Relaxed structures: Pn-3m SiC2N4(100) on I-4 BAsO4(100)

2 cells of SiC2N4(100) on 3 of BAsO4(100), with [010] along [001]; the film is strained by +2.5% and +0.5% in the plane and −2.0% along its normal. The learned potential PET-MAD placed the film on the substrate, for up to three pairs of terminations. DFT then relaxed up to 6 Å on each side of the interface, with the rest of the substrate held and the rest of the film rigid, and the same atoms of each slab alone.

The interface (27 As, 27 B, 24 C, 48 N, 108 O and 12 Si atoms), relaxed in r2SCAN+rVV10:
246
Lattice="0 6.8046 0 -13.3417 0 0 0 0 53.76" pbc="T T F"
O -10.385 4.058 7.218
O -5.937 4.058 7.218
O -1.49 4.058 7.218
O -12.418 5.933 7.91
O -7.971 5.933 7.91
O -3.524 5.933 7.91
As -11.061 4.945 8.357
As -6.614 4.945 8.357
As -2.167 4.945 8.357
B -13.204 6.535 8.853
B -8.757 6.535 8.853
B -4.31 6.535 8.853
O -10.047 6.198 9.102
O -5.6 6.198 9.102
O -1.152 6.198 9.102
O -12.642 0.785 9.562
O -8.195 0.785 9.562
O -3.748 0.785 9.562
O -11.795 4.258 9.757
O -7.348 4.258 9.757
O -2.9 4.258 9.757
O -10.142 2.603 10.039
O -5.695 2.603 10.039
O -1.248 2.603 10.039
B -11.128 3.441 10.741
B -6.681 3.441 10.741
B -2.234 3.441 10.741
As -8.924 1.728 10.79
As -4.477 1.728 10.79
As -0.03 1.728 10.79
O -12.133 2.638 11.473
O -7.686 2.638 11.473
O -3.239 2.638 11.473
O -10.395 4.206 11.766
O -5.947 4.206 11.766
O -1.5 4.206 11.766
O -9.627 0.8 12.007
O -5.18 0.8 12.007
O -0.732 0.8 12.007
O -12.349 6.006 12.273
O -7.902 6.006 12.273
O -3.455 6.006 12.273
B -8.895 0 13
B -4.447 0 13
B 0 0 13
As -11.118 5.103 13
As -6.671 5.103 13
As -2.224 5.103 13
O -9.886 6.006 13.733
O -5.439 6.006 13.733
O -0.992 6.006 13.733
O -12.608 0.798 13.992
O -8.161 0.798 13.992
O -3.714 0.798 13.992
O -11.852 4.2 14.231
O -7.404 4.2 14.231
O -2.957 4.2 14.231
O -10.126 2.604 14.49
O -5.679 2.604 14.49
O -1.232 2.604 14.49
As -8.895 1.701 15.223
As -4.447 1.701 15.223
As 0 1.701 15.223
B -11.118 3.402 15.223
B -6.671 3.402 15.223
B -2.224 3.402 15.223
O -12.11 2.604 15.957
O -7.663 2.604 15.957
O -3.216 2.604 15.957
O -10.384 4.2 16.215
O -5.937 4.2 16.215
O -1.49 4.2 16.215
O -9.628 0.798 16.455
O -5.181 0.798 16.455
O -0.734 0.798 16.455
O -12.35 6.006 16.713
O -7.902 6.006 16.713
O -3.455 6.006 16.713
B -8.895 0 17.447
B -4.447 0 17.447
B 0 0 17.447
As -11.118 5.103 17.447
As -6.671 5.103 17.447
As -2.224 5.103 17.447
O -9.886 6.006 18.18
O -5.439 6.006 18.18
O -0.992 6.006 18.18
O -12.608 0.798 18.439
O -8.161 0.798 18.439
O -3.714 0.798 18.439
O -11.852 4.2 18.678
O -7.404 4.2 18.678
O -2.957 4.2 18.678
O -10.126 2.604 18.937
O -5.679 2.604 18.937
O -1.232 2.604 18.937
As -8.895 1.701 19.67
As -4.447 1.701 19.67
As 0 1.701 19.67
B -11.118 3.402 19.67
B -6.671 3.402 19.67
B -2.224 3.402 19.67
O -12.11 2.604 20.404
O -7.663 2.604 20.404
O -3.216 2.604 20.404
O -10.384 4.2 20.662
O -5.937 4.2 20.662
O -1.49 4.2 20.662
O -9.628 0.798 20.902
O -5.181 0.798 20.902
O -0.734 0.798 20.902
O -12.35 6.006 21.16
O -7.902 6.006 21.16
O -3.455 6.006 21.16
B -8.894 0.006 21.894
As -11.116 5.104 21.897
As -6.678 5.104 21.887
As -2.22 5.106 21.883
B -13.337 6.802 21.889
B -4.456 6.797 21.883
O -9.887 6.008 22.616
O -5.44 6 22.613
O -0.999 6.004 22.614
O -12.605 0.793 22.878
O -8.174 0.827 22.862
O -3.727 0.801 22.878
O -7.413 4.228 23.117
O -2.933 4.186 23.111
O -11.848 4.247 23.158
O -1.218 2.569 23.42
O -10.137 2.651 23.39
O -5.673 2.667 23.384
As -13.329 1.649 24.136
As -8.902 1.73 24.092
As -4.455 1.747 24.062
B -11.131 3.423 24.147
B -2.214 3.378 24.105
B -6.693 3.46 24.15
O -7.672 2.619 24.818
O -3.222 2.591 24.835
O -12.133 2.594 24.855
O -6.003 4.246 25.139
O -1.524 4.193 25.118
O -10.404 4.185 25.174
O -0.709 0.642 25.28
O -9.62 0.814 25.294
O -5.182 0.829 25.308
O -3.341 6.201 25.633
O -7.79 6.154 25.665
O -12.335 5.925 25.856
B -4.628 6.567 25.986
As -2.259 5.072 26.345
B -8.806 0.145 26.357
B -0.021 6.786 26.437
As -6.78 5.037 26.475
As -10.977 5.129 26.453
O -5.346 5.952 26.947
O -1.072 5.933 27.136
O -9.779 6.102 27.073
N -12.934 0.989 27.448
N -8.243 1.101 27.358
O -3.159 4.142 27.427
O -7.358 4.2 27.714
O -11.353 4.183 27.811
C -0.429 1.745 27.89
C -8.854 1.828 28.101
N -1.23 2.534 28.336
Si -2.713 3.194 28.748
N -9.423 2.527 28.917
N -3.955 2.089 28.974
Si -10.43 3.837 29.177
C -4.781 1.707 29.79
N -9.654 5.184 29.803
N -2.563 4.211 30.082
C -8.608 5.684 30.14
N -11.647 3.393 30.277
C -12.069 2.26 30.387
C -1.815 5.119 30.396
N -12.497 1.139 30.47
N -7.583 6.219 30.477
N -5.606 1.314 30.562
N -1.138 6.045 30.729
Si -6.633 0.339 31.509
Si -0.059 0.233 31.557
N -7.681 1.349 32.394
N -1.01 1.349 32.394
N -12.301 6.093 32.401
N -5.63 6.093 32.401
C -8.309 2.018 33.167
C -1.638 2.018 33.167
C -11.666 5.409 33.166
C -4.995 5.409 33.166
N -8.973 2.689 33.911
N -2.302 2.689 33.911
N -10.99 4.729 33.895
N -4.319 4.729 33.895
Si -9.983 3.715 34.793
Si -3.313 3.715 34.793
N -10.96 2.745 35.759
N -4.289 2.745 35.759
N -9.018 4.699 35.755
N -2.348 4.699 35.755
C -11.642 2.007 36.416
C -4.971 2.007 36.416
C -8.326 5.424 36.411
C -1.655 5.424 36.411
N -12.343 1.28 37.072
N -5.672 1.28 37.072
N -7.627 6.146 37.072
N -0.957 6.146 37.072
Si -13.325 0.316 38.034
Si -6.654 0.316 38.034
N -7.681 1.349 38.902
N -1.01 1.349 38.902
N -12.301 6.093 38.908
N -5.63 6.093 38.908
C -8.309 2.018 39.674
C -1.638 2.018 39.674
C -11.666 5.409 39.674
C -4.995 5.409 39.674
N -8.973 2.689 40.418
N -2.302 2.689 40.418
N -10.99 4.729 40.403
N -4.319 4.729 40.403
Si -9.992 3.701 41.268
Si -3.321 3.701 41.268
N -10.989 2.73 42.234
N -4.319 2.73 42.234
N -9.013 4.703 42.242
N -2.342 4.703 42.242
C -8.038 5.373 42.369
C -1.367 5.373 42.369
N -7.084 6.142 42.463
N -0.414 6.142 42.463
C -11.229 1.678 42.738
C -4.558 1.678 42.738
N -11.458 0.628 43.307
N -4.787 0.628 43.307
Si -12.41 6.095 43.46
Si -5.74 6.095 43.46
N -12.197 4.88 44.477
N -5.526 4.88 44.477
C -11.433 4.81 45.535
C -4.762 4.81 45.535
N -10.821 4.694 46.524
N -4.15 4.694 46.524

The strained slab of Pn-3m SiC2N4(100) alone (24 C, 48 N and 12 Si atoms), relaxed in r2SCAN+rVV10:
84
Lattice="0 6.8046 0 -13.3417 0 0 0 0 33.6" pbc="T T F"
N -2.636 3.06 8.138
C -1.406 2.702 8.355
N -0.295 2.358 8.533
N -5.208 3.892 8.84
N -7.454 2.948 8.916
C -6.305 3.447 8.899
Si -3.48 3.843 9.288
Si -8.873 3.173 9.695
N -10.048 2.056 9.796
N -2.968 5.416 9.759
C -1.933 5.877 10.184
C -11.113 1.738 10.351
N -9.137 4.642 10.437
C -8.304 5.549 10.531
N -0.9 6.356 10.6
N -7.534 6.453 10.612
N -3.593 2.977 10.823
N -12.098 1.38 10.895
N -5.483 1.477 10.941
C -4.513 2.203 10.932
Si -13.314 0.422 11.672
Si -6.545 0.494 11.735
N -7.692 1.423 12.568
N -1.022 1.423 12.568
N -12.313 6.167 12.574
N -5.642 6.167 12.574
C -8.32 2.092 13.34
C -1.649 2.092 13.34
C -11.678 5.483 13.34
C -5.007 5.483 13.34
N -8.985 2.763 14.084
N -2.314 2.763 14.084
N -11.002 4.803 14.069
N -4.331 4.803 14.069
Si -9.995 3.788 14.966
Si -3.325 3.788 14.966
N -10.972 2.819 15.932
N -4.301 2.819 15.932
N -9.03 4.773 15.928
N -2.36 4.773 15.928
C -11.654 2.081 16.59
C -4.983 2.081 16.59
C -8.337 5.498 16.585
C -1.667 5.498 16.585
N -12.355 1.354 17.245
N -5.684 1.354 17.245
N -7.639 6.22 17.246
N -0.968 6.22 17.246
Si -13.337 0.39 18.208
Si -6.666 0.39 18.208
N -7.692 1.423 19.076
N -1.022 1.423 19.076
N -12.313 6.167 19.082
N -5.642 6.167 19.082
C -8.32 2.092 19.848
C -1.649 2.092 19.848
C -11.678 5.483 19.848
C -5.007 5.483 19.848
N -8.985 2.763 20.592
N -2.314 2.763 20.592
N -11.002 4.803 20.576
N -4.331 4.803 20.576
Si -10.003 3.775 21.442
Si -3.333 3.775 21.442
N -11.001 2.804 22.407
N -4.33 2.804 22.407
N -9.024 4.777 22.416
N -2.354 4.777 22.416
C -8.05 5.447 22.542
C -1.379 5.447 22.542
N -7.096 6.216 22.636
N -0.425 6.216 22.636
C -11.24 1.752 22.912
C -4.569 1.752 22.912
N -11.469 0.702 23.48
N -4.798 0.702 23.48
Si -12.422 6.168 23.633
Si -5.751 6.168 23.633
N -12.209 4.954 24.651
N -5.538 4.954 24.651
C -11.444 4.884 25.708
C -4.774 4.884 25.708
N -10.833 4.768 26.698
N -4.162 4.768 26.698
